Relaxed point defects in MgTiGe3O9 (R-3)

Each is one defect in a periodic cell, named by the atoms that it adds and removes. Nearby atoms may have rearranged, and its site needn't be the most stable one. Unless it was free, the lattice is the bulk crystal's, which may come from another functional.

One O vacancy (Ge24Mg8O71Ti8), relaxed in r2SCAN:
111
Lattice="9.7224 0 0 -4.8612 8.4198 0 4.8612 -2.8066 13.1627" pbc="T T T"
Ge 0.019 2.803 0.03
Ge 4.856 2.808 0.003
Ge 4.877 5.617 0.005
Ge -2.417 7.129 0.036
O 6.54 0.006 1.024
O 4.067 1.41 1.032
O 8.895 1.422 1.033
O 1.607 2.74 1.042
O 6.468 2.772 1.019
O -0.769 4.217 1.029
O 4.091 4.215 1.029
O 1.598 5.641 1.019
O 6.455 5.666 1.041
O -0.777 7.003 1.036
O 4.042 6.992 1.034
Ti 4.883 -0.001 2.113
Ti 2.415 4.199 2.116
Ti 7.272 4.227 2.111
Ti 9.507 0.002 2.253
O 3.179 -0.025 3.215
O 0.759 1.39 3.248
O 5.66 7.058 3.247
O 8.031 -0.019 3.292
O 5.639 1.431 3.295
O 3.249 2.814 3.267
O 8.105 2.809 3.28
O 0.787 4.181 3.272
O 5.648 4.186 3.272
O -1.661 5.641 3.261
O 3.191 5.643 3.286
O 0.838 7.021 3.303
Ge 2.41 1.396 4.151
Ge 7.243 1.447 4.218
Ge -0.029 5.608 4.167
Ge 4.837 5.617 4.159
Ge -0.025 2.811 4.362
Ge 4.831 2.817 4.373
Ge -2.446 7.028 4.353
Ge 2.382 6.982 4.434
O 1.798 0.055 5.339
O 3.885 1.541 5.343
O 8.75 1.54 5.348
O 1.544 2.602 5.332
O -0.639 4.262 5.347
O 6.315 5.77 5.33
O -0.879 6.831 5.337
O 3.981 6.835 5.349
O 6.661 0.056 5.372
O 6.398 2.629 5.382
O 4.224 4.272 5.353
O 1.445 5.73 5.387
Mg 4.84 0.003 6.21
Mg 9.714 0.005 6.211
Mg 2.42 4.186 6.212
Mg 7.28 4.232 6.203
Mg 2.425 1.397 6.965
Mg 7.286 1.406 6.998
Mg 0.01 5.611 6.978
Mg 4.861 5.616 6.974
O 5.731 -1.202 7.819
O 10.598 -1.197 7.801
O 3.391 -0.136 7.809
O 8.251 -0.136 7.812
O 5.475 1.348 7.825
O 10.34 1.357 7.82
O 3.291 2.993 7.808
O 8.161 2.998 7.811
O 0.963 4.061 7.816
O 5.826 4.065 7.804
O 3.049 5.559 7.809
O 7.917 5.558 7.785
Ge 7.306 -1.403 8.796
Ge 12.168 -1.409 8.783
Ge 4.867 2.811 8.79
Ge 9.725 2.812 8.8
Ge 4.863 -0.003 9.007
Ge 9.737 0 8.998
Ge 2.444 4.21 9
Ge 7.306 4.211 8.99
O 4.027 -1.41 9.885
O 8.906 -1.404 9.871
O 6.509 -0.019 9.908
O 11.379 -0.002 9.896
O 4.056 1.434 9.906
O 8.919 1.426 9.904
O 1.602 2.802 9.909
O 6.471 2.787 9.894
O 4.095 4.176 9.869
O 8.94 4.185 9.885
O 1.631 5.641 9.889
O 6.525 5.648 9.863
Ti 2.442 1.419 11.03
Ti 7.302 1.392 11.029
Ti 0.018 5.611 11.047
Ti 4.888 5.612 11.027
O 3.298 5.61 11.977
O 10.568 -1.348 12.142
O 5.717 4.16 12.142
O 8.056 5.607 12.148
O 5.677 -1.406 12.166
O 8.114 -0.068 12.175
O 3.29 -0.033 12.159
O 5.631 1.387 12.157
O 10.491 1.408 12.156
O 8.139 2.845 12.158
O 3.238 2.886 12.18
O 0.819 4.216 12.162
Ge 12.157 -1.397 13.136
Ge 4.853 2.806 13.143
Ge 7.312 -1.506 13.16
Ge 7.295 4.204 13.16
